Relaxed structures: amorphous Hf75Al25 oxynitride with 30% N

A learned potential made each cell by melting and quenching, and DFT then relaxed it at 0 K.

A cell of the glass, with its volume free (Al9Hf29N19O43), relaxed in r2SCAN+rVV10:
100
Lattice="10.769 0 0 0 10.769 0 0 0 10.769" pbc="T T T"
N 0.243 10.766 0.049
Hf 10.517 6.965 0.182
Hf 8.751 3.517 0.355
Hf 4.641 9.43 0.383
Hf 0.749 1.997 0.521
O 10.059 5.062 0.529
O 3.652 5.759 0.524
O 4.655 2.623 0.633
Hf 5.642 6.273 0.612
N 8.385 10.453 0.76
N 2.676 9.206 1.099
Hf 7.873 8.498 1.186
O 1.838 3.663 1.333
O 7.506 6.457 1.53
O 4.896 7.764 1.745
O 10.114 2.871 1.766
N 9.885 8.287 1.799
Hf 10.065 10.345 1.895
N 4.832 0.052 1.953
O 7.598 2.565 2.032
O 5.839 4.806 2.072
N 0.991 6.493 2.144
Hf 2.867 7.294 2.272
Hf 5.659 2.845 2.419
N 1.146 0.859 2.492
Hf 0.334 4.512 2.45
Hf 2.865 10.53 2.646
Al 7.441 5.421 3.029
O 7.405 9.098 3.09
O 9.406 5.552 3.217
Al 10.308 7.169 3.225
O 9.338 0.643 3.466
Hf 5.841 10.315 3.615
O 4.1 3.004 3.747
N 2.778 8.684 3.85
O 3.582 6.029 3.913
Al 0.169 1.255 4.029
Hf 8.157 2.223 4.247
O 1.48 4.111 4.151
N 7.196 4.012 4.274
O 6.896 6.569 4.316
N 6.242 1.333 4.445
Al 3.203 4.365 4.436
O 3.797 0.186 4.521
O 10.194 2.819 4.506
N 9.868 7.839 4.907
Hf 7.841 8.234 4.989
O 5.692 8.871 5.045
Hf 4.345 7.458 5.244
N 0.598 0.171 5.439
Al 0.204 4.057 5.515
Hf 2.288 9.81 5.526
Hf 4.501 1.832 5.568
O 8.206 10.115 5.675
Hf 7.231 5.219 5.909
O 3.711 3.751 6.111
O 0.969 5.639 6.076
O 9.319 4.751 6.254
O 8.335 1.978 6.398
O 5.159 6.036 6.374
Hf 10.048 9.943 6.613
Hf 10.109 6.732 6.708
N 3.35 8.521 6.742
O 2.998 0.719 6.753
N 8.011 7.109 6.883
O 0.61 8.474 7.13
Hf 7.203 0.349 7.193
N 0.666 3.273 7.225
N 5.344 1.269 7.422
O 6.375 4.172 7.448
Al 4.491 4.725 7.441
Al 1.38 4.912 7.69
O 6.054 9.386 7.776
O 10.393 0.82 7.92
Hf 9.453 2.904 7.882
Hf 1.542 1.471 8.019
O 2.965 5.657 8.057
Hf 4.197 10.175 8.053
Hf 2.253 7.63 8.325
N 8.613 9.754 8.261
O 0.443 6.164 8.54
Hf 7.398 8.098 8.654
O 2.167 10.325 8.824
O 7.546 1.431 8.932
O 4.442 3.711 8.949
O 8.747 4.466 8.94
Al 7.043 4.726 8.979
Hf 5.626 2.074 9.413
O 6.317 6.227 9.409
O 3.81 8.492 9.399
N 2.072 2.409 9.719
Hf 9.189 0.278 9.78
O 4.827 0.247 9.855
N 9.852 2.326 9.957
O 1.146 8.055 9.997
O 8.835 7.639 10.121
O 6.791 3.62 10.326
Al 1.623 9.69 10.414
O 6.352 8.43 10.563
Hf 3.261 3.822 10.686

A cell of the glass, with its volume free (Al10Hf28N18O44), relaxed in r2SCAN+rVV10:
100
Lattice="10.6441 0 0 0 10.6441 0 0 0 10.6441" pbc="T T T"
O 7.943 3.471 0.038
O 7.552 7.553 0.024
Hf 9.829 7.65 0.226
O 3.781 10.613 0.181
O 5.631 5.599 0.337
O 2.962 5.157 0.45
O 8.709 0.891 0.635
N 2.907 2.605 0.577
Hf 2.353 9.194 0.604
O 9.104 5.761 0.722
O 0.14 2.519 0.789
N 1.195 7.362 0.871
Al 1.513 3.793 0.952
Hf 7.623 9.803 0.952
Hf 4.492 1.482 1.407
O 5.644 3.316 1.431
O 3.887 7.886 1.474
N 9.483 9.101 1.679
Hf 10.487 0.734 1.814
Hf 7.684 2.343 1.797
Hf 5.666 6.95 1.791
N 6.444 0.67 2.043
Hf 2.655 6.295 2.19
N 1.396 9.942 2.294
Al 8.768 5.495 2.414
O 6.502 8.718 2.407
N 1.48 4.55 2.665
O 8.717 3.853 2.858
O 7.291 6.303 2.904
Al 5.179 3.877 3.007
O 3.961 0.007 3.138
O 9.058 1.432 3.139
N 4.581 5.645 3.13
O 3.882 2.692 3.238
Hf 0.188 8.442 3.169
O 1.229 1.729 3.278
O 9.83 6.469 3.39
Al 2.227 3.156 3.612
Hf 5.798 10.235 3.618
N 1.843 7.169 3.783
O 6.538 3.081 3.875
Hf 2.166 0.168 4.144
Hf 0.62 5.471 4.44
O 9.157 8.777 4.441
Hf 7.688 7.422 4.67
Hf 8.676 2.892 4.841
O 0.8 9.519 4.853
Al 4.716 5.651 4.977
O 6.534 8.986 5.123
O 1.946 3.909 5.226
O 6.033 0.815 5.256
O 6.348 6.028 5.438
Al 5.852 2.593 5.466
Al 2.265 7.632 5.502
N 9.879 4.36 5.612
O 4.641 3.912 5.688
N 2.134 1.258 5.943
O 9.793 1.61 5.866
N 3.55 6.368 6.131
N 0.607 7.042 6.087
Hf 10.019 8.787 6.251
N 3.144 8.997 6.303
Hf 0.69 2.605 6.491
N 7.248 3.144 6.507
Al 6.624 10.237 6.547
N 8.54 7.009 6.573
Al 2.342 10.431 7.042
Hf 3.125 4.486 7.063
Hf 7.237 5.204 7.082
Hf 10.188 5.809 7.333
N 8.404 9.85 7.316
O 0.62 9.96 7.521
O 1.176 4.556 7.583
O 5.704 8.941 7.576
Hf 4.05 7.778 7.672
O 6.035 0.788 7.788
O 3.384 0.25 8.415
O 0.58 2.038 8.547
N 8.76 4.773 8.544
O 6.563 6.614 8.474
Hf 6.888 2.402 8.585
O 3.315 3.113 8.564
O 3.567 5.745 8.64
Hf 7.384 8.483 8.647
Hf 9.857 0.119 8.695
O 6.038 4.256 8.727
O 8.777 1.804 8.785
O 0.024 6.991 9.023
Al 5.043 0.253 9.263
O 2.833 8.144 9.322
Hf 2.33 1.51 9.612
Hf 1.859 6.297 9.722
O 9.065 9.233 9.747
Hf 9.813 3.349 9.757
O 6.358 9.781 9.935
N 5.365 1.92 10.045
Hf 7.425 5.499 10.063
Hf 4.462 3.92 10.159
O 0.719 4.591 10.187
O 0.946 10.632 10.312

A cell of the glass, with its volume free (Al9Hf29N19O43), relaxed in r2SCAN+rVV10:
100
Lattice="10.7506 0 0 0 10.7506 0 0 0 10.7506" pbc="T T T"
N 4.838 2.85 0.056
N 6.553 7.849 0.196
Hf 0.866 2.25 0.342
O 1.201 6.023 0.424
Al 2.05 9.685 0.385
Hf 7.795 6.209 0.577
O 9.774 9.936 0.67
O 2.21 3.709 1.022
Hf 0.032 7.611 0.974
O 3.465 8.861 1.058
O 10.532 3.911 1.191
Hf 5.534 1.366 1.326
Hf 7.837 9.343 1.339
O 7.595 1.115 1.379
Hf 4.14 4.294 1.525
Hf 5.034 7.774 1.549
Hf 8.985 2.71 1.764
O 7.95 4.501 1.807
N 8.798 7.511 1.821
Al 1.144 4.943 2.042
N 1.128 9.286 2.017
N 0.079 1.426 2.129
N 5.556 5.863 2.278
Al 10.442 10.393 2.261
N 3.926 0.634 2.441
O 6.19 9.212 2.537
O 2.891 5.582 2.655
O 0.236 6.416 2.66
N 5.322 3.033 2.751
O 8.89 9.992 3.033
Hf 2.891 9.717 3.086
Hf 6.633 4.519 3.421
O 4.179 8.169 3.498
O 1.04 3.905 3.555
O 9.08 2.961 3.849
Hf 9.354 6.905 3.785
Hf 4.068 1.836 4.083
Hf 0.33 2.064 4.092
Hf 4.083 6.259 4.223
N 8.095 5.525 4.6
Hf 5.84 9.277 4.636
O 2.158 1.305 4.701
O 3.426 3.796 4.716
O 10.155 8.446 4.722
O 7.659 8.145 4.806
O 1.888 9.359 4.808
Al 8.807 9.832 4.818
O 10.125 0.508 4.943
O 4.269 10.582 4.98
O 7.087 0.033 5.144
N 5.621 5.22 5.181
O 10.652 5.812 5.313
Hf 1.615 4.592 5.364
O 5.505 2.308 5.484
N 2.601 6.446 5.616
Hf 9.236 4.226 5.729
Hf 0.995 7.807 5.787
N 5.247 7.799 5.96
N 0.251 3.091 6.114
Hf 6.997 6.606 6.123
Hf 2.641 10.613 6.372
Hf 4.611 3.922 6.462
O 9.044 9.897 6.558
Hf 10.024 0.899 6.926
Hf 6.558 1.316 6.885
O 2.634 3.958 7.144
N 8.437 2.281 7.267
N 2.195 8.798 7.26
O 1.281 1.081 7.432
N 8.548 5.215 7.407
Hf 3.841 7.261 7.368
O 4.057 0.483 7.643
O 10.617 7.51 7.646
Al 1.328 2.9 7.736
O 5.017 5.504 7.812
O 6.704 10.305 7.838
O 7.823 7.811 7.926
N 5.427 2.743 8.089
Al 8.338 9.524 8.098
Al 9.177 6.711 8.295
O 2.193 6.441 8.547
Al 1.286 7.973 8.587
O 9.774 10.545 8.656
O 0.237 4.048 8.799
Hf 8.983 3.596 8.851
O 4.378 8.181 8.99
Hf 3.901 1.435 9.424
O 2.245 2.81 9.362
Hf 5.547 4.245 9.422
Hf 5.827 9.374 9.454
Hf 2.065 4.941 9.781
O 7.465 4.545 9.927
O 7.805 9.923 10.015
O 9.374 6.655 10.084
Al 9.183 0.328 10.198
O 1.088 8.591 10.159
N 9.588 2.102 10.329
O 4.011 5.303 10.421
N 5.054 0.123 10.463
O 2.107 0.592 10.559

A cell of the glass, with its volume free (Al10Hf28N18O44), relaxed in r2SCAN+rVV10:
100
Lattice="10.6791 0 0 0 10.6791 0 0 0 10.6791" pbc="T T T"
O 7.858 5.183 0.02
Hf 1.025 8.74 0.293
Hf 6.223 9.298 0.303
O 3.92 5.498 0.461
Hf 8.878 3.536 0.67
O 8.015 0.084 0.777
O 4.858 0.255 0.783
Hf 5.859 5.191 0.759
Al 3.461 7.234 0.788
Hf 9.077 6.771 0.858
O 3.033 8.994 0.895
Hf 1.291 3.525 1.137
N 5.321 7.548 1.195
O 1.001 10.558 1.165
N 2.906 2.168 1.265
N 5.379 3.246 1.495
O 1.827 7.015 1.538
O 10.113 8.427 1.555
Hf 2.841 0.144 1.753
N 10.241 4.887 1.809
N 8.338 2.692 2.483
O 6.961 5.075 2.475
O 6.474 9.658 2.477
O 2.467 4.51 2.56
Hf 7.762 0.536 2.675
O 8.513 7.156 2.84
Al 6.556 3.302 2.903
Al 5.438 8.329 2.854
O 0.566 2.596 3.056
Hf 3.661 3.021 3.072
Hf 1.291 6.126 3.199
Al 9.662 8.474 3.279
Hf 9.772 3.794 3.624
O 9.116 10.18 3.628
Al 7.408 6.19 3.736
N 2.808 0.749 3.759
O 6.378 1.628 3.793
O 0.635 7.982 3.847
O 4.072 8.802 3.907
O 5.254 3.97 4.064
O 5.995 7.159 4.056
Hf 1.246 1.631 4.797
N 2.604 6.22 4.794
O 2.535 3.229 4.913
O 7.795 4.883 4.942
N 0.024 5.378 4.954
O 9.194 8.192 5.059
Hf 4.284 7.211 5.232
O 9.978 2.796 5.398
Hf 3.398 10.186 5.393
Al 6.403 1.388 5.549
Al 9.097 9.906 5.534
Al 6.076 4.392 5.563
O 10.531 0.362 5.668
Hf 0.358 7.6 5.824
Hf 1.967 4.756 6.089
N 5.016 0.375 6.193
N 7.859 0.436 6.202
O 5.461 5.887 6.229
N 5.936 2.908 6.525
N 2.054 8.828 6.451
N 2.277 1 6.616
Al 9.341 1.589 6.606
Hf 9.328 4.756 6.637
O 4.686 8.55 6.674
O 10.025 9.132 7.096
Hf 4.113 1.949 7.366
O 8.607 2.992 7.41
O 9.959 6.609 7.414
O 3.349 3.918 7.455
O 2.351 6.315 7.542
N 0.449 4.229 7.575
Al 6.354 6.562 7.645
O 7.24 8.082 7.608
Hf 1.006 10.275 7.582
Hf 6.254 10.116 7.708
O 7.478 5.196 7.764
O 10.373 1.263 8.135
Hf 3.428 8.282 8.316
Hf 6.861 3.141 8.398
N 5.619 1.369 8.738
O 4.92 6.644 8.685
Hf 8.992 8.326 8.735
Hf 1.118 2.75 8.851
Hf 0.801 5.938 8.882
O 7.918 10.223 8.914
Hf 3.64 5.143 9.134
O 2.165 9.624 9.093
O 3.012 2.022 9.191
O 5.119 9.243 9.222
O 5.362 4.045 9.592
O 10.354 9.728 9.592
O 2.556 7.104 9.787
Hf 9.282 0.723 9.994
O 7.937 2.364 9.979
N 1.71 4.435 9.963
N 10.318 7.15 9.981
O 7.79 8.006 10.482
Hf 4.62 2.027 10.603
N 10.545 2.455 10.611

A cell of the glass, with its volume free (Al9Hf29N19O43), relaxed in r2SCAN+rVV10:
100
Lattice="10.7193 0 0 0 10.7193 0 0 0 10.7193" pbc="T T T"
N 6.583 2.383 0.063
N 8.535 7.96 0.063
O 9.894 10.385 0.121
Hf 7.814 3.964 0.22
O 9.551 5.422 0.341
O 9.377 2.677 0.445
Hf 4.827 3.065 0.894
Hf 3.79 8.848 1.147
Hf 7.107 9.311 1.062
Al 9.615 1.083 1.21
O 6.397 6.923 1.21
Hf 0.684 9.587 1.214
N 3.697 1.43 1.438
O 1.363 7.605 1.437
O 1.338 4.334 1.518
Hf 2.588 5.992 1.482
Hf 8.562 6.588 1.798
O 4.291 4.788 1.918
O 8.186 0.235 1.993
N 0.471 0.799 2.121
N 7.35 4.593 2.201
Al 5.793 5.639 2.318
O 5.425 9.4 2.292
O 3.69 7.439 2.637
O 2.425 9.673 2.596
O 8.032 8.308 2.681
Hf 2.244 0.982 2.947
O 10.546 8.957 3.034
O 9.765 5.892 3.349
O 9.736 3.167 3.367
Hf 0.693 4.209 3.445
O 1.804 5.959 3.454
Hf 1.59 7.957 3.706
Hf 8.73 9.88 3.727
O 2.077 2.834 3.948
O 5.786 6.44 3.864
Hf 7.904 3.296 4.084
Hf 4.975 8.454 4.097
N 6.833 9.582 4.609
O 7.947 1.334 4.716
O 4.473 10.316 4.822
O 1.998 0.415 4.982
N 6.024 3.592 5.051
O 3.039 8.392 5.078
Hf 9.814 6.083 5.35
O 0.36 7.641 5.322
Hf 5.998 0.706 5.424
O 0.602 4.658 5.549
Hf 6.393 5.594 5.573
O 8.007 6.862 5.739
N 9.241 9.589 5.723
O 8.525 4.328 5.85
Hf 2.043 2.29 5.927
O 4.224 1.719 6.037
O 5.522 7.696 5.997
Hf 3.08 10.124 6.345
N 0.049 1.886 6.356
Hf 7.337 8.75 6.411
Hf 9.118 0.799 6.512
Al 4.732 3.407 6.541
Hf 10.468 8.642 7.117
N 2.915 3.837 7.162
N 5.216 5.374 7.244
N 6.511 10.547 7.236
O 10.31 6.396 7.405
Al 4.613 7.218 7.433
O 1.645 9.076 7.367
Hf 1.246 5.018 7.512
Al 9.001 3.744 7.614
O 2.316 0.916 7.72
O 8.254 2.135 7.855
O 2.921 6.564 7.861
O 4.042 8.96 7.944
O 5.749 3.021 8.003
O 8.628 8.286 8.15
N 9.96 10.525 8.174
Hf 0.495 1.431 8.388
N 10.666 3.68 8.415
Al 6.385 4.66 8.5
O 5.976 7.631 8.625
N 8.132 4.869 8.823
Al 5.557 9.53 8.853
Hf 6.588 1.421 8.978
Hf 3.743 4.853 9.044
Hf 2.281 8.173 9.153
O 4.828 0.458 9.265
O 0.313 7.865 9.339
Hf 9.293 6.65 9.362
Al 8.983 9.58 9.506
O 1.797 5.086 9.678
O 7.36 10.31 9.837
O 3.72 3.058 9.992
N 5.596 5.043 10.104
Hf 3.045 1.032 10.215
N 1.202 1.908 10.228
Al 5.53 6.959 10.312
Hf 0.427 3.698 10.489
N 2.392 9.748 10.528
N 3.616 7.043 10.562
O 5.426 8.932 10.582

A cell of the glass, with its volume free (Al10Hf27N18O42), relaxed in r2SCAN+rVV10:
97
Lattice="10.5291 0 0 0 10.5291 0 0 0 10.5291" pbc="T T T"
N 4.5 0.948 0.128
O 7.411 1.096 0.123
Hf 4.817 5.009 0.149
Hf 2.361 7.209 0.119
O 9.683 3.921 0.302
O 0.616 6.123 0.365
O 0.814 8.541 0.444
Hf 6.775 7.996 0.542
O 6.595 3.789 0.609
Al 2.975 2.134 0.671
Al 9.974 7.369 0.887
Hf 8.991 10.423 0.862
Hf 5.814 1.936 1.327
N 1.548 3.339 1.308
N 8.318 6.462 1.3
Al 3.852 10.134 1.266
N 4.257 3.366 1.409
O 5.707 6.381 1.423
O 2.333 0.714 1.612
O 5.063 8.764 1.567
Hf 10.226 3.149 2.035
O 7.585 9.373 2.005
O 9.039 1.597 2.194
N 3.066 6.282 2.186
O 10.32 10.021 2.419
Al 4.609 7.305 2.508
O 4.709 0.445 2.643
Hf 2.907 4.204 2.647
O 10.419 7.334 2.662
Al 8.457 5.933 3.071
O 6.665 1.611 3.226
O 9.725 4.615 3.35
Hf 1.557 0.22 3.42
N 2.503 8.9 3.434
Hf 6.155 9.962 3.54
O 0.817 2.272 3.695
Al 8.274 1.378 3.78
Hf 1.64 7.076 3.784
O 7.02 5.12 3.94
Hf 9.549 8.832 3.893
O 8.134 7.359 4.1
N 5.215 7.973 4.161
O 1.741 4.919 4.308
O 3.914 3.488 4.36
N 8.205 10.321 4.716
O 8.656 2.773 4.789
O 2.85 0.59 5.02
Hf 0.075 3.536 5.009
O 0.275 10.161 4.986
Al 7.273 3.834 5.112
O 0.097 7.554 5.112
Hf 6.514 6.819 5.238
Hf 3.609 9.123 5.194
N 5.362 10.441 5.387
Hf 4.365 1.825 5.723
Hf 3.291 4.929 5.761
N 2.652 7.213 5.761
O 6.022 3.078 6.082
O 0.145 5.069 6.265
Hf 9.479 0.11 6.386
O 7.861 4.924 6.427
N 5.083 5.838 6.526
O 10.34 2.11 6.647
O 7.03 8.154 6.669
O 3.027 3.131 6.803
Hf 0.636 6.997 6.961
Hf 6.126 9.991 7.245
N 9.817 8.823 7.434
O 4.178 9.063 7.413
O 7.79 0.617 7.634
O 2.573 5.455 7.589
O 4.839 1.057 7.654
Hf 9.579 4.438 7.834
Hf 6.256 4.533 7.76
Hf 3.82 7.103 7.777
N 1.686 0.01 8.1
Hf 8.207 7.768 8.407
Hf 0.801 1.785 8.464
Al 2.805 3.908 8.548
N 9.629 6.269 8.472
O 1.791 7.682 8.582
O 7.988 3.295 8.679
N 0.8 3.832 8.717
O 4.675 3.995 8.85
Hf 3.556 0.172 8.965
Al 8.17 1.546 9.123
Hf 0.433 9.316 9.125
N 6.828 6.004 9.167
O 6.464 8.881 9.177
O 2.642 2.161 9.406
N 9.901 0.801 9.58
O 4.213 6.86 9.719
O 2.728 4.973 10.15
N 8.88 8.587 10.277
Al 0.969 4.478 10.427
O 3.144 9.206 10.37
Hf 7.995 4.976 10.501
